Relaxed structures: P63/mmc Ti3Al(20-21) on Pnnm FeAs2(010)

1 cell of Ti3Al(20-21) on 4 of FeAs2(010), with [1-210] along [001]; the film is strained by −0.2% and −0.2% in the plane and +0.3% along its normal. The learned potential PET-MAD placed the film on the substrate, for up to three pairs of terminations. DFT then relaxed up to 6 Å on each side of the interface, with the rest of the substrate held and the rest of the film rigid, and the same atoms of each slab alone.

The interface (12 Al, 64 As, 32 Fe and 36 Ti atoms), relaxed in r2SCAN+rVV10:
144
Lattice="-5.7271 0 0 -2.8636 -10.4822 0 0 0 50.4" pbc="T T F"
As -5.724 -6.191 7.652
As -2.861 -6.191 7.652
As -5.724 -0.95 7.652
As -2.861 -0.95 7.652
Fe -7.16 -7.794 8.61
Fe -4.296 -7.794 8.61
Fe -4.296 -2.553 8.61
Fe -1.433 -2.553 8.61
As -5.722 -9.521 9.294
As -2.859 -9.521 9.294
As -5.722 -4.279 9.294
As -2.859 -4.279 9.294
As -7.157 -6.92 10.682
As -4.294 -6.92 10.682
As -4.294 -1.678 10.682
As -1.43 -1.678 10.682
Fe -8.588 -10.477 11.47
Fe -5.724 -10.477 11.47
Fe -5.724 -5.236 11.47
Fe -2.861 -5.236 11.47
As -7.157 -8.815 12.287
As -4.293 -8.815 12.287
As -4.293 -3.574 12.287
As -1.43 -3.574 12.287
As -5.727 -6.177 13.607
As -2.864 -6.177 13.607
As -5.727 -0.936 13.607
As -2.864 -0.936 13.607
Fe -7.159 -7.862 14.425
Fe -4.295 -7.862 14.425
Fe -4.295 -2.621 14.425
Fe -1.432 -2.621 14.425
As -5.727 -9.547 15.243
As -2.864 -9.547 15.243
As -5.727 -4.306 15.243
As -2.864 -4.306 15.243
As -7.159 -6.926 16.583
As -4.295 -6.926 16.583
As -4.295 -1.685 16.583
As -1.432 -1.685 16.583
Fe -5.727 -5.241 17.401
Fe -2.864 -5.241 17.401
Fe -2.864 0 17.401
Fe 0 0 17.401
As -7.159 -8.797 18.219
As -4.295 -8.797 18.219
As -4.295 -3.556 18.219
As -1.432 -3.556 18.219
As -5.727 -6.177 19.559
As -2.864 -6.177 19.559
As -5.727 -0.936 19.559
As -2.864 -0.936 19.559
Fe -7.159 -7.862 20.377
Fe -4.295 -7.862 20.377
Fe -4.295 -2.621 20.377
Fe -1.432 -2.621 20.377
As -5.727 -9.547 21.195
As -2.864 -9.547 21.195
As -5.727 -4.306 21.195
As -2.864 -4.306 21.195
As -7.159 -6.926 22.535
As -4.295 -6.926 22.535
As -4.295 -1.685 22.535
As -1.432 -1.685 22.535
Fe -5.727 -5.241 23.353
Fe -2.864 -5.241 23.353
Fe -2.864 0 23.353
Fe 0 0 23.353
As -7.159 -8.797 24.171
As -4.295 -8.797 24.171
As -4.295 -3.556 24.171
As -1.432 -3.556 24.171
As -5.724 -6.183 25.494
As -2.848 -6.184 25.492
As -5.729 -0.95 25.493
As -2.859 -0.95 25.498
Fe -7.147 -7.87 26.344
Fe -4.285 -7.849 26.291
Fe -4.292 -2.621 26.335
Fe -1.433 -2.631 26.341
As -5.721 -9.551 27.12
As -2.884 -9.557 27.112
As -5.7 -4.318 27.139
As -2.841 -4.319 27.137
As -4.231 -6.835 28.371
As -7.105 -6.84 28.511
As -4.326 -1.588 28.462
As -1.467 -1.644 28.482
Fe -2.826 -5.256 29.344
Fe -0.114 -0.013 29.299
Fe -5.747 -10.474 29.351
Fe -5.584 -5.276 29.351
As -4.392 -8.726 29.842
As -1.283 -3.598 30.046
As -4.143 -3.512 30.029
As -7.326 -8.835 30.058
Ti -4.575 -1.179 31.243
Ti -1.675 -1.306 31.341
Ti -6.918 -6.495 31.369
Al -3.995 -6.322 31.479
Ti -3.448 -9.26 32.014
Ti -5.452 -4.01 32.081
Ti -2.528 -4.034 32.119
Al -6.328 -9.29 32.191
Ti -5.222 -7.51 33.788
Ti -2.34 -7.513 33.796
Al -3.745 -2.26 33.75
Ti -0.882 -2.305 33.843
Ti -7.974 -10.366 34.169
Ti -5.127 -10.392 34.22
Al -6.702 -5.15 34.153
Ti -3.847 -5.098 34.163
Al -6.601 -8.718 35.973
Ti -3.731 -8.725 36.03
Ti -5.243 -3.47 35.961
Ti -2.312 -3.451 35.958
Ti -5.223 -6.302 36.349
Ti -3.754 -1.049 36.295
Ti -2.295 -6.296 36.362
Al -0.871 -1.051 36.366
Ti -8.071 -9.891 38.154
Ti -5.162 -9.89 38.161
Ti -3.755 -4.664 38.212
Al -6.616 -4.647 38.17
Ti -6.613 -7.451 38.487
Al -3.752 -7.47 38.531
Ti -5.2 -2.23 38.553
Ti -2.296 -2.23 38.555
Ti -2.337 -5.825 40.345
Ti -5.168 -5.825 40.353
Ti -3.748 -0.624 40.375
Al -0.886 -0.582 40.351
Ti -6.609 -3.407 40.709
Al -3.748 -3.411 40.731
Ti -8.073 -8.645 40.769
Ti -5.15 -8.643 40.77
Al -3.751 -6.979 42.535
Ti -5.208 -1.759 42.483
Ti -2.295 -1.761 42.478
Ti -6.615 -7.027 42.565
Ti -3.748 -9.823 42.82
Ti -5.168 -4.602 42.845
Ti -2.316 -4.607 42.839
Al -6.613 -9.888 42.853

The strained slab of P63/mmc Ti3Al(20-21) alone (12 Al and 36 Ti atoms), relaxed in r2SCAN+rVV10:
48
Lattice="-5.7271 0 0 -2.8636 -10.4822 0 0 0 25.6" pbc="T T F"
Al -3.718 -6.258 7.145
Ti -6.581 -6.369 7.204
Ti -5.167 -1.07 7.199
Ti -2.275 -1.072 7.193
Al -6.582 -9.187 7.506
Ti -3.72 -9.145 7.512
Ti -5.199 -3.951 7.563
Ti -2.237 -3.951 7.565
Ti -5.183 -7.5 9.277
Ti -2.252 -7.497 9.277
Al -3.718 -2.256 9.289
Ti -0.851 -2.274 9.362
Ti -7.992 -10.341 9.713
Ti -5.173 -10.342 9.711
Al -6.58 -5.087 9.687
Ti -3.716 -5.038 9.652
Al -6.583 -8.692 11.505
Ti -3.72 -8.716 11.548
Ti -5.171 -3.445 11.498
Ti -2.259 -3.442 11.498
Ti -5.178 -6.279 11.89
Ti -2.26 -6.277 11.891
Ti -3.715 -1.006 11.852
Al -0.852 -1.028 11.893
Ti -8.037 -9.869 13.689
Ti -5.128 -9.868 13.696
Al -6.582 -4.626 13.705
Ti -3.72 -4.642 13.747
Ti -6.579 -7.429 14.021
Al -3.718 -7.448 14.065
Ti -5.166 -2.209 14.087
Ti -2.262 -2.208 14.09
Ti -5.133 -5.803 15.887
Ti -2.303 -5.803 15.88
Ti -3.714 -0.603 15.909
Al -0.852 -0.56 15.886
Ti -6.575 -3.385 16.244
Ti -8.039 -8.623 16.304
Ti -5.116 -8.621 16.305
Al -3.714 -3.39 16.265
Ti -5.174 -1.737 18.017
Ti -2.261 -1.74 18.013
Ti -6.581 -7.005 18.099
Al -3.716 -6.958 18.07
Al -6.579 -9.867 18.388
Ti -3.714 -9.801 18.355
Ti -5.134 -4.581 18.38
Ti -2.282 -4.585 18.374
